Relaxed surfaces of Bi4O7 (P-1)

Miller indices refer to the conventional cell with roughly a = 6.7 Å, b = 7.0 Å, c = 7.8 Å, alpha = 72.6°, beta = 88.8°, gamma = 76.9°. A slab's termination, or an adsorbate's site, needn't be the most stable one. Unless it was free, the lattice is the bulk crystal's, which may come from another functional.

A (110) slab (16 Bi and 28 O atoms), relaxed in r2SCAN with the first 18 atoms held:
44
Lattice="7.8157 0 0 -1.9506 8.3242 0 0 0 25.1408" pbc="T T F"
O 1.846 7.978 10.71
O -1.523 7.833 10.918
Bi 2.092 1.093 11.021
O -0.234 2.481 11.042
O 4.424 2.484 11.068
Bi 6.015 1.017 11.239
O 3.698 5.238 11.685
O 0.508 5.148 11.789
Bi 6.155 6.24 12.517
Bi 2.09 6.429 12.624
O -0.078 7.521 13.352
O 4.548 7.431 13.456
Bi 4.181 3.328 13.902
O 2.614 1.864 14.099
O 5.772 1.861 14.073
Bi 0.288 3.252 14.12
O 1.953 4.836 14.223
O 6.4 4.691 14.431
Bi 6.069 2.152 7.518
O 4.474 3.255 8.149
O -0.22 3.355 8.103
Bi 2.051 7.505 8.659
O 0.446 6.047 8.922
O 3.577 6.028 8.928
Bi -1.51 7.167 8.907
O 1.909 0.461 8.972
O 6.085 0.703 9.058
O 2.101 3.367 9.922
Bi 0.196 4.187 9.944
Bi 4.013 4.247 9.911
O 6.041 5.059 10.047
O 2.205 7.61 15.094
Bi 6.183 0.098 15.23
Bi 2.184 0.157 15.197
O 0.28 0.978 15.219
O 4.111 3.642 16.082
O 0.472 3.884 16.169
Bi 1.94 5.502 16.234
O -0.016 6.622 16.219
O 4.668 6.641 16.213
Bi 6.194 5.164 16.481
O 2.6 0.99 17.038
O 5.722 1.09 16.991
Bi 4.127 2.193 17.623

A (110) slab with H added as an adsorbate (16 Bi, 1 H and 28 O atoms, net moment 1 μB), relaxed in r2SCAN with the first 22 atoms held:
45
Lattice="7.8157 0 0 -1.9506 8.3242 0 0 0 25.1408" pbc="T T F"
Bi 6.069 2.152 6.268
O 4.474 3.255 6.899
O -0.22 3.355 6.853
Bi 2.051 7.505 7.409
O 1.909 0.461 7.722
O 0.446 6.047 7.672
O 3.577 6.028 7.678
Bi -1.51 7.167 7.657
O 6.085 0.703 7.808
O 2.101 3.367 8.672
Bi 0.196 4.187 8.694
Bi 4.013 4.247 8.661
O 6.041 5.059 8.797
O 1.846 7.978 9.46
O -1.523 7.833 9.668
Bi 2.092 1.093 9.771
O -0.234 2.481 9.792
O 4.424 2.484 9.818
Bi 6.015 1.017 9.989
O 3.698 5.238 10.435
O 0.508 5.148 10.539
Bi 6.155 6.24 11.267
Bi 2.098 6.451 11.323
O -0.082 7.552 12
O 4.542 7.469 12.12
O 5.537 1.718 12.617
Bi 4.192 3.371 12.627
O 2.482 2.077 12.783
Bi 0.41 3.249 12.866
O 1.977 4.912 13.052
O 6.428 4.695 13.299
Bi 6.143 0.148 13.895
Bi 2.134 0.217 13.948
O 0.152 1.126 13.93
O 2.263 7.586 13.881
O 4.16 3.692 14.836
O 4.662 6.683 14.93
O 0.655 3.676 15.035
Bi 2.12 5.686 15.008
O 0.075 6.531 15.08
Bi 6.161 5.237 15.285
H 0.983 2.851 15.441
O 5.644 1.076 15.686
O 2.455 1.324 15.817
Bi 4.151 2.278 16.397

A (110) slab with H added as an adsorbate (16 Bi, 1 H and 28 O atoms, net moment 1 μB), relaxed in r2SCAN with the first 22 atoms held:
45
Lattice="7.8157 0 0 -1.9506 8.3242 0 0 0 25.1408" pbc="T T F"
Bi 6.069 2.152 6.268
O 4.474 3.255 6.899
O -0.22 3.355 6.853
Bi 2.051 7.505 7.409
O 1.909 0.461 7.722
O 0.446 6.047 7.672
O 3.577 6.028 7.678
Bi -1.51 7.167 7.657
O 6.085 0.703 7.808
O 2.101 3.367 8.672
Bi 0.196 4.187 8.694
Bi 4.013 4.247 8.661
O 6.041 5.059 8.797
O 1.846 7.978 9.46
O -1.523 7.833 9.668
Bi 2.092 1.093 9.771
O -0.234 2.481 9.792
O 4.424 2.484 9.818
Bi 6.015 1.017 9.989
O 3.698 5.238 10.435
O 0.508 5.148 10.539
Bi 6.155 6.24 11.267
Bi 2.097 6.444 11.343
O -0.078 7.526 12.025
O 4.526 7.338 12.269
O 5.471 1.704 12.575
Bi 4.157 3.413 12.63
O 2.426 2.075 12.86
Bi 0.45 3.166 12.894
O 2.033 4.886 13.017
O 6.219 4.715 13.258
Bi 6.063 0.206 13.885
O 0.115 1.111 13.891
O 2.246 7.552 13.936
Bi 2.103 0.173 13.995
O 4.065 3.631 14.839
O 0.498 3.853 14.95
Bi 1.992 5.526 15.024
O 0.033 6.501 15.101
O 4.881 6.901 15.195
Bi 6.381 4.957 15.284
O 5.68 1.143 15.707
O 2.554 1.038 15.921
H 4.956 7.377 16.034
Bi 4.087 2.246 16.417

A (110) slab (16 Bi and 28 O atoms), relaxed in r2SCAN with the first 22 atoms held:
44
Lattice="7.8157 0 0 -1.9506 8.3242 0 0 0 25.1408" pbc="T T F"
Bi 6.069 2.152 6.268
O 4.474 3.255 6.899
O -0.22 3.355 6.853
Bi 2.051 7.505 7.409
O 1.909 0.461 7.722
O 0.446 6.047 7.672
O 3.577 6.028 7.678
Bi -1.51 7.167 7.657
O 6.085 0.703 7.808
O 2.101 3.367 8.672
Bi 0.196 4.187 8.694
Bi 4.013 4.247 8.661
O 6.041 5.059 8.797
O 1.846 7.978 9.46
O -1.523 7.833 9.668
Bi 2.092 1.093 9.771
O -0.234 2.481 9.792
O 4.424 2.484 9.818
Bi 6.015 1.017 9.989
O 3.698 5.238 10.435
O 0.508 5.148 10.539
Bi 6.155 6.24 11.267
Bi 2.119 6.404 11.34
O 4.497 7.429 12.124
O -0.126 7.596 12.069
O 5.63 1.728 12.712
Bi 4.211 3.347 12.674
O 2.464 1.981 12.959
Bi 0.378 3.141 13.043
O 2.038 4.858 13.026
O 6.174 4.654 13.228
O 2.14 7.617 13.831
Bi 6.107 0.07 13.929
Bi 2.131 0.154 13.935
O 0.203 0.97 14.005
O 4.091 3.61 14.878
O -0.095 6.608 14.892
O 4.546 6.623 14.938
O 0.453 3.909 14.998
Bi 1.919 5.562 15.006
Bi 6.096 5.171 15.245
O 5.674 1.08 15.69
O 2.552 0.936 15.795
Bi 4.082 2.142 16.386

A (110) slab (16 Bi and 28 O atoms), relaxed in HSE06+D4 with the first 22 atoms held:
44
Lattice="7.8157 0 0 -1.9506 8.3242 0 0 0 25.1408" pbc="T T F"
Bi 6.069 2.152 6.268
O 4.474 3.255 6.899
O -0.22 3.355 6.853
Bi 2.051 7.505 7.409
O 1.909 0.461 7.722
O 0.446 6.047 7.672
O 3.577 6.028 7.678
Bi -1.51 7.167 7.657
O 6.085 0.703 7.808
O 2.101 3.367 8.672
Bi 0.196 4.187 8.694
Bi 4.013 4.247 8.661
O 6.041 5.059 8.797
O 1.846 7.978 9.46
O -1.523 7.833 9.668
Bi 2.092 1.093 9.771
O -0.234 2.481 9.792
O 4.424 2.484 9.818
Bi 6.015 1.017 9.989
O 3.698 5.238 10.435
O 0.508 5.148 10.539
Bi 6.155 6.24 11.267
Bi 2.116 6.395 11.299
O -0.123 7.591 12.033
O 4.513 7.444 12.081
Bi 4.221 3.323 12.614
O 5.618 1.713 12.653
O 2.47 1.978 12.88
Bi 0.404 3.159 12.99
O 2.025 4.862 12.973
O 6.196 4.655 13.161
O 2.147 7.647 13.771
Bi 6.119 0.076 13.855
Bi 2.139 0.166 13.852
O 0.215 0.953 13.909
O 4.124 3.585 14.794
O -0.087 6.626 14.804
O 4.573 6.645 14.846
O 0.472 3.926 14.929
Bi 1.894 5.59 14.924
Bi 6.099 5.199 15.152
O 5.679 1.07 15.593
O 2.564 0.958 15.68
Bi 4.1 2.135 16.284

A (110) slab with H added as an adsorbate (16 Bi, 1 H and 28 O atoms, net moment 1 μB), relaxed in HSE06+D4 with the first 22 atoms held:
45
Lattice="7.8157 0 0 -1.9506 8.3242 0 0 0 25.1408" pbc="T T F"
Bi 6.069 2.152 6.268
O 4.474 3.255 6.899
O -0.22 3.355 6.853
Bi 2.051 7.505 7.409
O 1.909 0.461 7.722
O 0.446 6.047 7.672
O 3.577 6.028 7.678
Bi -1.51 7.167 7.657
O 6.085 0.703 7.808
O 2.101 3.367 8.672
Bi 0.196 4.187 8.694
Bi 4.013 4.247 8.661
O 6.041 5.059 8.797
O 1.846 7.978 9.46
O -1.523 7.833 9.668
Bi 2.092 1.093 9.771
O -0.234 2.481 9.792
O 4.424 2.484 9.818
Bi 6.015 1.017 9.989
O 3.698 5.238 10.435
O 0.508 5.148 10.539
Bi 6.155 6.24 11.267
Bi 2.097 6.437 11.285
O -0.091 7.548 11.977
O 4.551 7.476 12.075
O 5.527 1.698 12.573
Bi 4.197 3.341 12.566
O 2.485 2.076 12.712
Bi 0.422 3.256 12.818
O 1.967 4.91 13.001
O 6.451 4.7 13.234
Bi 6.154 0.141 13.827
O 0.157 1.104 13.842
O 2.274 7.595 13.822
Bi 2.137 0.233 13.873
O 4.202 3.665 14.748
O 4.695 6.699 14.841
Bi 2.095 5.714 14.924
O 0.663 3.668 14.967
O 0.079 6.538 14.995
Bi 6.165 5.256 15.196
H 0.994 2.849 15.374
O 5.651 1.061 15.591
O 2.486 1.332 15.717
Bi 4.178 2.272 16.293
